Relaxed structures: P63/mmc BN(0001) on C2/m Ga2O3(100)

10 cells of BN(0001) on 3 of Ga2O3(100), with [5-4-10] along [011]; the film is strained by +1.8% and −4.1% in the plane and −0.1% along its normal. The learned potential PET-MAD placed the film on the substrate, for up to three pairs of terminations. DFT then relaxed up to 6 Å on each side of the interface, with the rest of the substrate held and the rest of the film rigid, and the same atoms of each slab alone.

The strained slab of P63/mmc BN(0001) alone (60 B and 60 N atoms), relaxed in r2SCAN+rVV10:
120
Lattice="3.0397 5.807 0 -6.0793 5.807 0 0 0 30.24" pbc="T T F"
N 0.085 1 6.867
B -0.946 1.967 6.865
N -0.522 3.323 6.867
B 0.878 3.709 6.865
N -2.954 3.904 6.867
B -1.553 4.29 6.865
B -3.985 4.871 6.864
N 1.301 5.065 6.867
B 2.702 5.451 6.865
N -1.13 5.646 6.867
B 0.27 6.032 6.865
N -3.562 6.227 6.867
B -2.161 6.613 6.865
B -4.593 7.194 6.865
N 0.693 7.388 6.867
N -1.738 7.969 6.867
B -0.338 8.355 6.865
N -4.17 8.549 6.867
B -2.769 8.935 6.864
N -2.346 10.291 6.867
B 0.001 0.999 10.179
N -1.031 1.966 10.179
B -0.607 3.321 10.179
N 0.793 3.708 10.179
B -3.039 3.902 10.179
N -1.639 4.288 10.179
N -4.071 4.869 10.179
B 1.216 5.064 10.179
N 2.617 5.45 10.179
B -1.215 5.644 10.179
N 0.185 6.03 10.179
B -3.647 6.225 10.179
N -2.247 6.611 10.179
N -4.679 7.192 10.179
B 0.609 7.386 10.179
B -1.823 7.967 10.179
N -0.423 8.353 10.179
B -4.255 8.548 10.179
N -2.855 8.934 10.179
B -2.431 10.29 10.179
N 0.015 1.004 13.506
B -1.016 1.97 13.505
N -0.593 3.326 13.506
B 0.807 3.712 13.505
N -3.025 3.907 13.506
B -1.624 4.293 13.505
B -4.056 4.874 13.505
N 1.231 5.069 13.506
B 2.631 5.455 13.505
N -1.201 5.649 13.506
B 0.199 6.035 13.505
N -3.633 6.23 13.506
B -2.232 6.616 13.505
B -4.664 7.197 13.505
N 0.623 7.391 13.506
N -1.809 7.972 13.506
B -0.409 8.358 13.505
N -4.241 8.553 13.506
B -2.84 8.939 13.505
N -2.417 10.295 13.506
B 0.011 1.004 16.739
N -1.02 1.971 16.738
B -0.597 3.327 16.739
N 0.804 3.713 16.738
B -3.028 3.907 16.739
N -1.628 4.293 16.738
N -4.06 4.874 16.738
B 1.227 5.069 16.739
N 2.628 5.455 16.738
B -1.204 5.649 16.739
N 0.196 6.035 16.738
B -3.636 6.23 16.739
N -2.236 6.616 16.738
N -4.668 7.197 16.738
B 0.619 7.391 16.739
B -1.812 7.972 16.739
N -0.412 8.358 16.738
B -4.244 8.553 16.739
N -2.844 8.939 16.738
B -2.42 10.295 16.739
N 0.034 1.007 20.063
B -0.997 1.974 20.063
N -0.574 3.329 20.063
B 0.827 3.716 20.063
N -3.005 3.91 20.063
B -1.605 4.296 20.063
B -4.037 4.877 20.063
N 1.25 5.072 20.063
B 2.65 5.458 20.063
N -1.181 5.652 20.063
B 0.219 6.038 20.063
N -3.613 6.233 20.063
B -2.213 6.619 20.063
B -4.645 7.2 20.063
N 0.642 7.394 20.063
N -1.789 7.975 20.063
B -0.389 8.361 20.063
N -4.221 8.556 20.063
B -2.821 8.942 20.063
N -2.397 10.298 20.063
B -0.034 1.009 23.376
N -1.065 1.976 23.373
B -0.642 3.331 23.376
N 0.758 3.718 23.373
B -3.074 3.912 23.376
N -1.673 4.298 23.373
N -4.105 4.879 23.373
B 1.182 5.074 23.376
N 2.582 5.46 23.373
B -1.25 5.654 23.376
N 0.151 6.04 23.373
B -3.682 6.235 23.376
N -2.281 6.621 23.373
N -4.713 7.202 23.373
B 0.574 7.396 23.376
B -1.858 7.977 23.376
N -0.457 8.363 23.373
B -4.29 8.558 23.376
N -2.889 8.944 23.373
B -2.466 10.3 23.376
